Relaxed surfaces of LiTlZr2S4 (R-3m)

Miller indices refer to the conventional cell with roughly a = 3.6 Å, c = 42.1 Å. A slab's termination, or an adsorbate's site, needn't be the most stable one. Unless it was free, the lattice is the bulk crystal's, which may come from another functional.

A (0001) slab (1 Li, 4 S, 1 Tl and 2 Zr atoms), relaxed in r2SCAN with the first 3 atoms held:
8
Lattice="3.6144 0 0 -1.8072 3.1302 0 0 0 27.0682" pbc="T T F"
Zr 0 2.087 11.78
S 0 0 13.354
Li 1.807 1.043 14.919
Tl 0 0 7.63
S 1.807 1.043 10.257
S 0 2.087 16.492
Zr 0 0 18.087
S 1.807 1.043 19.538

A (0001) slab (2 Li, 8 S, 2 Tl and 4 Zr atoms), relaxed in r2SCAN with the first 10 atoms held:
16
Lattice="3.6144 0 0 0 6.2603 0 0 0 29.8386" pbc="T T F"
Zr 0 2.087 11.78
Zr 1.807 5.217 11.78
S 0 0 13.354
S 1.807 3.13 13.354
Li 1.807 1.043 14.919
Li 0 4.174 14.919
S 0 2.087 16.485
S 1.807 5.217 16.485
Zr 0 0 18.059
Zr 1.807 3.13 18.059
Tl 0 5.997 8.059
S 1.807 1.038 10.244
S 0 4.169 10.253
S 1.807 1.049 19.595
S 0 4.178 19.585
Tl 0 2.35 21.78
